Relaxed surfaces of UZnBa2O6 (Fm-3m)

Miller indices refer to the conventional cell with roughly a = 8.4 Å. A slab's termination, or an adsorbate's site, needn't be the most stable one. Unless it was free, the lattice is the bulk crystal's, which may come from another functional.

A (111) slab (12 Ba, 36 O, 6 U and 6 Zn atoms), relaxed in r2SCAN with the first 22 atoms held:
60
Lattice="5.9386 0 0 0 10.2859 0 0 0 30.3464" pbc="T T F"
Zn 2.969 1.714 12.749
Zn 0 6.857 12.749
Ba 0 0 13.961
O 1.471 2.579 13.972
O 4.468 2.579 13.972
O 0 5.127 13.972
Ba 2.969 5.143 13.961
O 1.499 7.722 13.972
O 4.44 7.722 13.972
O 2.969 10.27 13.972
U 0 3.429 15.173
U 2.969 8.572 15.173
O 0 1.73 16.374
Ba 2.969 1.714 16.385
O 1.471 4.278 16.374
O 4.468 4.278 16.374
Ba 0 6.857 16.385
O 2.969 6.873 16.374
O 1.499 9.421 16.374
O 4.44 9.421 16.374
Zn 0 0 17.598
Zn 2.969 5.143 17.598
Zn 5.785 3.469 8.515
O 4.016 3.932 8.777
O 0.283 1.736 8.988
O 1.103 4.688 9.118
Ba 2.948 1.475 9.153
O 3.128 6.771 9.244
Ba 5.892 7.063 9.246
O 1.405 9.346 9.346
O 4.47 9.556 9.275
U 2.914 5.114 10.206
U 0.003 0.042 10.347
O 2.794 3.445 11.367
O 4.564 5.766 11.401
O 4.5 1.047 11.484
Ba 2.959 8.527 11.508
O 1.496 0.83 11.559
O 1.614 6.065 11.575
O 5.812 8.583 11.602
Ba 0.015 3.468 11.679
Ba 5.924 3.389 18.668
O 0.127 8.56 18.744
O 4.324 0.792 18.772
O 4.443 6.027 18.787
Ba 2.98 8.616 18.839
O 1.375 1.091 18.945
O 1.439 5.81 18.862
O 3.145 3.412 18.979
U 5.936 6.816 20
U 3.024 1.743 20.14
O 4.534 7.797 21
O 2.81 0.086 21.102
O 1.469 7.587 21.071
Ba 0.047 10.08 21.1
O 4.836 2.17 21.228
Ba 2.991 5.382 21.194
O 5.656 5.121 21.359
O 1.923 2.925 21.57
Zn 0.154 3.388 21.831

A (111) slab (6 Ba, 18 O, 3 U and 3 Zn atoms), relaxed in r2SCAN with the first 10 atoms held:
30
Lattice="5.9386 0 0 -2.9693 5.1429 0 0 0 29.1342" pbc="T T F"
Zn 2.969 1.714 12.749
Ba 0 0 13.961
O -1.471 2.579 13.972
O 1.471 2.579 13.972
O 0 5.127 13.972
U 0 3.429 15.173
O 0 1.73 16.374
Ba 2.969 1.714 16.385
O -1.471 4.278 16.374
O 1.471 4.278 16.374
Zn 0 3.429 8.44
O 0 1.667 8.915
O -1.526 4.31 8.915
O 1.526 4.31 8.915
Ba 2.969 1.714 9.261
U 0 0 10.211
O 1.496 0.864 11.397
O 4.443 0.864 11.397
O 2.969 3.416 11.397
Ba 0 3.429 11.762
Zn 0 0 17.69
O 1.486 0.858 18.778
O 4.453 0.858 18.778
O 2.969 3.427 18.778
Ba 0 3.429 18.97
U 2.969 1.714 20.039
O 2.969 0.022 21.094
O 1.504 2.56 21.094
O 4.435 2.56 21.094
Ba 0 0 21.183

A (110) slab (8 Ba, 24 O, 4 U and 4 Zn atoms), relaxed in r2SCAN:
40
Lattice="5.9386 0 0 0 8.3984 0 0 0 27.6493" pbc="T T F"
O 1.553 0 8.097
O 4.386 0 8.097
U 0 0 9.245
Ba 2.969 1.938 9.408
O 0 2.267 9.367
O 0 6.131 9.367
Ba 2.969 6.461 9.408
Zn 0 4.199 9.619
O 1.444 0 10.815
O 4.495 0 10.815
O 1.558 4.199 10.855
O 4.381 4.199 10.855
Zn 2.969 0 12.35
Ba 0 2.038 12.295
O 2.969 2.109 12.321
O 2.969 6.289 12.321
Ba 0 6.36 12.295
U 2.969 4.199 12.357
O 1.47 0 13.83
O 4.469 0 13.83
O 1.499 4.199 13.819
O 4.439 4.199 13.819
U 0 0 15.292
O 0 2.09 15.329
Zn 0 4.199 15.299
O 0 6.308 15.329
Ba 2.969 2.161 15.355
Ba 2.969 6.237 15.355
O 1.411 0 16.794
O 4.527 0 16.794
O 1.526 4.199 16.834
O 4.413 4.199 16.834
Zn 2.969 0 18.03
Ba 0 2.261 18.241
Ba 0 6.137 18.241
O 2.969 1.932 18.283
O 2.969 6.466 18.283
U 2.969 4.199 18.405
O 1.417 4.199 19.553
O 4.522 4.199 19.553

A (100) slab (6 Ba, 18 O, 3 U and 3 Zn atoms), relaxed in r2SCAN:
30
Lattice="5.9386 0 0 0 5.9386 0 0 0 28.3976" pbc="T T F"
O 2.969 2.969 7.949
Ba 2.969 0 8.215
U 2.969 2.969 9.896
O 1.522 1.393 9.959
O 4.416 1.393 9.959
O 1.522 4.545 9.959
O 4.416 4.545 9.959
Zn 0 0 10.153
Ba 0 2.969 11.98
O 2.969 2.969 11.952
O 0 0 12.145
Ba 2.969 0 12.095
U 0 0 14.199
O 1.478 1.479 14.199
O 4.46 1.479 14.199
Zn 2.969 2.969 14.199
O 1.478 4.46 14.199
O 4.46 4.46 14.199
O 0 0 16.253
Ba 2.969 0 16.303
Ba 0 2.969 16.418
O 2.969 2.969 16.446
Zn 0 0 18.244
O 1.522 1.393 18.439
O 4.416 1.393 18.439
O 1.522 4.545 18.439
O 4.416 4.545 18.439
U 2.969 2.969 18.501
Ba 2.969 0 20.183
O 2.969 2.969 20.449

A (210) slab (12 Ba, 36 O, 6 U and 6 Zn atoms), relaxed in r2SCAN with the first 30 atoms held:
60
Lattice="8.3984 0 0 -4.1992 9.3897 0 0 0 27.9802" pbc="T T F"
O 0 3.738 11.638
Ba -2.1 8.451 11.647
Ba 2.1 8.451 11.647
O 4.199 3.773 11.656
O 0 0.948 12.568
O 4.199 0.93 12.604
O -2.119 5.634 12.586
Zn 0 5.634 12.586
O 2.119 5.634 12.586
U 4.199 5.634 12.586
Ba 2.1 2.817 13.525
Ba 6.299 2.817 13.525
O 0 7.529 13.534
O 4.199 7.494 13.516
O 4.199 4.704 14.446
Zn 0 0 14.464
O 2.119 0 14.464
U 4.199 0 14.464
O 6.279 0 14.464
O 0 4.686 14.482
O 0 1.896 15.412
O 4.199 1.86 15.394
Ba -2.1 6.573 15.403
Ba 2.1 6.573 15.403
U 0 3.756 16.342
O 2.08 3.756 16.342
Zn 4.199 3.756 16.342
O 6.318 3.756 16.342
O 0 8.46 16.324
O 4.199 8.442 16.36
O 0 5.833 8.019
U 0 7.541 8.781
O -2.135 7.399 8.878
O 2.135 7.399 8.878
O 0 2.932 9.059
Zn 4.199 7.622 9.111
O 0 9.198 9.762
Ba -1.935 4.704 9.853
Ba 1.935 4.704 9.853
O 4.199 9.294 10.004
O 4.199 6.384 10.645
U 0 1.849 10.671
O 0 6.551 10.668
O 2.176 1.95 10.759
O 6.223 1.95 10.759
Zn 4.199 1.836 10.866
O 4.199 5.776 17.201
Ba 2.068 0.947 17.305
Ba 6.33 0.947 17.305
O 0 5.575 17.342
Zn 0 7.419 18.008
O 0 2.894 18.179
O -1.95 7.524 18.233
O 1.95 7.524 18.233
O 4.199 2.979 18.271
U 4.199 7.553 18.3
Ba 2.321 4.597 18.926
Ba 6.078 4.597 18.926
O 4.199 9.374 18.952
O 4.199 6.248 19.84
